Relaxed crystal structures

Sr3RhSn3 (C2/m), relaxed in r2SCAN:
{"group": "C2/m", "cell": {"a": 11.888, "b": 4.812, "c": 15.792, "beta": 109.68}, "sites": [["Sr", "4i", 0.0186, 0, 0.3862], ["Sr", "4i", 0.0993, 0, 0.9188], ["Sr", "4i", 0.2428, 0, 0.235], ["Rh", "4i", 0.2586, 0, 0.6049], ["Sn", "4i", 0.3291, 0, 0.4582], ["Sn", "4i", 0.3887, 0, 0.9221], ["Sn", "4i", 0.4559, 0, 0.7565]]}

Ca3RhSn3 (C2/m), relaxed in r2SCAN:
{"group": "C2/m", "cell": {"a": 11.281, "b": 4.629, "c": 15.22, "beta": 109.41}, "sites": [["Ca", "4i", 0.0233, 0, 0.385], ["Ca", "4i", 0.0976, 0, 0.9185], ["Ca", "4i", 0.2411, 0, 0.2372], ["Rh", "4i", 0.2575, 0, 0.6056], ["Sn", "4i", 0.3461, 0, 0.4601], ["Sn", "4i", 0.3834, 0, 0.9223], ["Sn", "4i", 0.4639, 0, 0.7586]]}

BaRhSn4 (Cmcm), relaxed in r2SCAN:
{"group": "Cmcm", "cell": {"a": 4.633, "b": 18.218, "c": 7.402}, "sites": [["Ba", "4c", 0, 0.3844, 0.25], ["Rh", "4c", 0, 0.714, 0.25], ["Sn", "4a", 0, 0, 0], ["Sn", "4c", 0, 0.5713, 0.25], ["Sn", "8f", 0, 0.1927, 0.0442]]}

MgRhSn4 (I4/mcm), relaxed in r2SCAN:
{"group": "I4/mcm", "cell": {"a": 6.775, "c": 11.685}, "sites": [["Mg", "4c", 0, 0, 0], ["Rh", "4a", 0, 0, 0.25], ["Sn", "16l", 0.1563, 0.6563, 0.1406]]}

LiRhSn4 (I4/mcm), relaxed in r2SCAN:
{"group": "I4/mcm", "cell": {"a": 6.639, "c": 11.406}, "sites": [["Li", "4c", 0, 0, 0], ["Rh", "4a", 0, 0, 0.25], ["Sn", "16l", 0.1594, 0.6594, 0.1362]]}

Sc2RhSn6 (Cmmm), relaxed in r2SCAN:
{"group": "Cmmm", "cell": {"a": 4.284, "b": 22.301, "c": 4.318}, "sites": [["Sc", "4i", 0, 0.181, 0], ["Rh", "2c", 0.5, 0, 0.5], ["Sn", "4i", 0, 0.4247, 0], ["Sn", "4j", 0, 0.0754, 0.5], ["Sn", "4j", 0, 0.2952, 0.5]]}
